Relaxed surfaces of Bi2TeO6 (P212121)

Miller indices refer to the conventional cell with roughly a = 5.4 Å, b = 9.3 Å, c = 10.4 Å. A slab's termination, or an adsorbate's site, needn't be the most stable one. Unless it was free, the lattice is the bulk crystal's, which may come from another functional.

A (012) slab (24 Bi, 72 O and 12 Te atoms), relaxed in r2SCAN:
108
Lattice="5.4809 0 0 0 21.4999 0 0 0 28.2801" pbc="T T F"
Bi 5.088 5.312 7.813
O 1.704 12.602 7.943
O 4.656 3.089 8.016
O 0.607 7.252 8.222
O 3.971 18.459 8.201
O 3.517 14.571 8.464
Bi 5.082 16.051 8.634
O 1.794 1.805 8.724
Bi 0.115 11.099 8.668
Bi 0.194 19.994 8.698
O 1.317 17.986 8.992
O 4.051 9.144 9.084
O 0.957 4.443 9.213
Te 0.24 2.557 9.461
O 4.079 6.219 9.493
Te 2.414 13.425 9.466
O 5.025 0.756 9.635
O 2.23 20.311 9.56
O 3.897 12.076 9.748
Te 5.273 7.86 9.803
O 0.869 14.655 9.751
Te 2.984 18.552 9.821
O 0.975 9.415 9.916
O 3.833 16.806 10.235
O 1.234 12.041 10.394
Bi 2.915 0.953 10.505
O 4.597 19.526 10.52
O 4.265 3.062 10.737
Bi 2.503 5.035 10.892
O 1.038 6.885 10.967
Bi 2.932 10.019 11.062
O 1.28 2.651 11.157
O 2.944 13.995 11.214
O 4.304 8.165 11.461
O 2.203 18.3 11.556
Bi 5.248 13.276 11.738
Bi 2.669 16.121 12.292
O 1.813 21.068 12.311
O 4.592 11.139 12.409
O 0.498 15.456 12.612
O 4.064 5.319 12.706
Bi 0.457 19.314 12.793
O 3.744 1.258 12.879
Bi 5.292 2.95 12.941
O 1.528 4.829 13.105
Bi 0.126 7.084 13.119
O 1.696 9.92 13.08
O 0.899 12.577 13.587
O 4.229 17.46 13.567
Te 2.621 0.16 13.941
Te 0.22 10.821 13.947
O 2.315 7.147 13.978
O 3.9 14.775 14.002
O 1.328 17.379 14.149
O 4.068 20.32 14.131
O 1.16 1.424 14.278
Te 2.961 5.378 14.333
O 5.056 9.053 14.302
Te 5.362 16.04 14.339
O 3.64 3.622 14.693
O 1.489 20.24 14.713
O 4.436 6.279 15.2
Bi 2.867 9.115 15.161
O 4.269 11.371 15.175
Bi 2.552 13.25 15.339
O 1.003 14.941 15.401
Bi 3.198 18.385 15.487
O 1.323 10.88 15.574
O 3.238 0.743 15.668
O 1.852 5.061 15.871
Bi 5.41 0.078 15.988
O 4.554 16.631 15.969
Bi 2.508 2.923 16.542
O 4.943 19.399 16.724
O 1.563 8.035 16.819
O 0.203 2.205 17.066
O 4.02 13.549 17.123
Bi 0.191 6.18 17.218
O 3.778 9.314 17.313
Bi 5.243 11.165 17.388
O 1.524 13.137 17.543
Bi 0.175 15.246 17.775
O 1.857 18.173 17.76
O 3.974 4.158 17.886
O 1.093 20.894 18.045
O 3.715 6.785 18.364
O 3.609 1.544 18.529
O 1.156 4.123 18.532
Te 2.533 8.339 18.477
Te 0.243 19.147 18.46
O 2.284 15.444 18.645
O 4.971 17.388 18.72
Te 5.155 2.774 18.814
O 1.339 9.98 18.787
Te 2.981 13.642 18.819
O 3.697 11.756 19.067
O 1.31 7.055 19.196
O 4.057 19.714 19.288
Bi 2.342 0.148 19.646
Bi 2.856 5.1 19.612
O 4.534 14.394 19.556
Bi 2.935 17.705 19.582
O 0.777 1.628 19.816
O 3.348 8.947 20.058
O 1.231 19.24 20.079
O 4.444 3.598 20.337
O 1.915 13.11 20.264
Bi 2.348 10.888 20.467

A (101) slab (24 Bi, 72 O and 12 Te atoms), relaxed in r2SCAN with the first 42 atoms held:
108
Lattice="9.4899 0 0 0 11.4914 0 0 0 28.7999" pbc="T T F"
O 3.682 6.508 11.608
Bi 2.799 8.767 11.621
O 5.457 1.287 11.935
O 0.712 6.801 12.047
O 8.427 1.58 12.374
Bi 7.544 10.812 12.361
Bi 1.946 4.911 12.647
O 8.293 8.64 12.617
O 1.453 0.972 12.925
O 5.942 4.145 13.296
Bi 5.725 6.747 13.328
O 4.334 8.648 13.358
Bi 3.765 0.892 13.529
O 1.373 8.861 13.645
O 3.372 3.163 13.671
O 0.411 3.52 13.693
O 8.037 6.284 13.725
Te 9.471 7.554 13.706
Te 0.019 1.649 13.999
O 5.808 10.811 14.266
O 8.778 11.339 14.272
O 4.033 5.626 14.528
O 1.063 6.153 14.534
Te 4.764 3.824 14.8
O 5.156 1.954 15.107
O 8.117 2.31 15.128
Te 4.726 9.411 15.093
O 3.292 10.681 15.075
O 6.118 8.104 15.154
Bi 8.51 4.581 15.271
O 9.079 8.316 15.442
O 1.197 1.328 15.504
Bi 0.98 10.217 15.472
O 6.198 4.501 15.875
Bi 6.691 0.562 16.153
O 3.548 8.324 16.183
O 3.682 3.894 16.426
Bi 2.799 6.152 16.438
O 5.457 10.164 16.753
O 0.712 4.187 16.865
Bi 7.544 8.198 17.179
O 8.427 10.457 17.192
O 0.245 9.025 7.374
O 8.484 3.885 7.655
Bi 7.634 1.815 7.886
Bi 1.687 7.526 8.011
O 1.679 3.593 8.105
O 8.037 11.152 8.12
O 4.577 11.392 8.488
Bi 3.771 3.67 8.563
O 5.924 6.921 8.573
Bi 5.859 9.385 8.608
O 1.309 11.27 8.723
O 0.341 6.065 8.773
O 3.301 5.838 8.9
Te 9.381 10.069 8.926
Te 0.153 4.12 9.125
O 7.9 8.913 9.405
O 6.202 1.874 9.542
O 9.022 2.219 9.472
O 4.133 8.352 9.782
O 1.114 8.608 9.759
O 3.533 2.05 10.009
Te 4.781 6.462 9.972
Te 4.794 0.584 10.199
O 5.11 4.559 10.177
O 8.221 4.708 10.299
Bi 8.42 6.996 10.513
O 5.986 10.557 10.477
Bi 1.247 1.072 10.551
O 1.291 3.964 10.669
O 9.247 10.835 10.746
O 6.226 6.961 11.15
O 3.365 11.195 11.19
Bi 6.815 3.147 11.45
Bi 2.07 2.326 17.35
O 8.11 5.77 17.609
O 1.481 10.003 17.649
O 6.036 1.509 18.131
O 4.502 6.13 18.054
Bi 5.992 4.402 18.249
O 1.241 6.407 18.323
Bi 3.675 9.968 18.287
O 3.476 0.765 18.501
O 0.365 0.915 18.623
Te 0.049 4.89 18.601
O 8.278 3.423 18.79
Te 0.036 10.502 18.828
O 5.859 8.357 19.041
O 8.878 8.613 19.018
O 4.277 3.254 19.328
O 1.457 3.599 19.258
O 3.155 8.051 19.395
Te 4.898 1.353 19.675
Te 4.636 6.896 19.874
O 8.046 11.127 19.9
O 5.086 10.9 20.027
O 6.054 5.694 20.077
Bi 8.516 1.803 20.237
Bi 1.114 7.58 20.192
O 1.179 10.043 20.227
O 9.322 5.573 20.312
O 6.424 1.881 20.695
O 3.293 5.813 20.68
Bi 6.432 9.438 20.789
Bi 2.889 3.658 20.914
O 3.739 1.588 21.145
O 4.99 7.94 21.426

A (001) slab (16 Bi, 48 O and 8 Te atoms), relaxed in r2SCAN:
72
Lattice="5.4809 0 0 0 9.4899 0 0 0 34.8102" pbc="T T F"
O 4.083 0.736 7.508
O 0.667 8.196 7.649
Bi 5.066 6.396 8.107
O 1.105 1.403 8.359
Te 5.341 0.037 8.729
Bi 3.019 2.292 8.664
O 4.075 7.912 9.201
O 4.605 4.321 9.374
O 0.975 6.096 9.681
O 4.241 1.102 10.025
O 0.893 9.07 10.315
O 1.718 3.526 10.573
Te 0.216 4.681 10.87
Bi 2.545 7.494 11.01
O 4.282 5.823 11.667
Bi 0.131 0.935 11.997
O 5.05 3.331 12.071
O 1.314 5.575 12.256
O 4.031 8.714 12.397
O 2.332 1.438 12.681
Bi 2.857 3.756 12.712
O 1.499 8.472 13.022
Te 2.944 0.028 13.827
Bi 5.264 6.703 13.766
O 4.455 1.182 14.211
O 3.671 5.209 14.46
O 1.815 3.41 14.819
O 3.631 8.124 14.942
O 1.834 0.474 15.331
O 1.058 5.971 15.556
Bi 0.198 2.004 16.016
Te 2.535 4.766 15.953
O 3.951 3.675 16.751
Bi 2.617 8.505 16.996
O 3.147 6.163 17.121
O 4.175 0.754 17.421
O 1.435 3.991 17.389
O 0.406 8.072 17.689
Bi 5.357 5.73 17.815
O 1.21 1.07 18.059
Bi 2.939 2.741 18.794
Te 5.276 9.469 18.857
O 3.799 8.264 19.255
O 4.574 4.271 19.479
O 0.891 6.111 19.868
O 4.555 1.335 19.991
O 0.931 9.026 20.35
O 1.714 3.563 20.599
Te 0.204 4.717 20.983
Bi 2.524 7.532 21.044
O 4.24 5.763 21.788
Bi 0.117 0.989 22.098
O 5.073 3.307 22.129
O 1.29 5.521 22.414
O 4.055 8.66 22.555
O 2.31 1.414 22.739
Bi 2.872 3.81 22.813
O 1.542 8.412 23.143
Bi 5.286 6.741 23.8
Te 2.956 0.064 23.94
O 4.459 1.219 24.238
O 3.633 5.165 24.495
O 1.5 3.643 24.785
O 3.715 8.139 25.129
O 1.864 0.424 25.436
O 1.334 6.323 25.61
Bi 0.279 2.453 26.147
Te 2.601 4.708 26.081
O 3.845 3.342 26.451
Bi 2.325 7.839 26.704
O 3.408 6.039 27.161
O 1.342 4.009 27.302
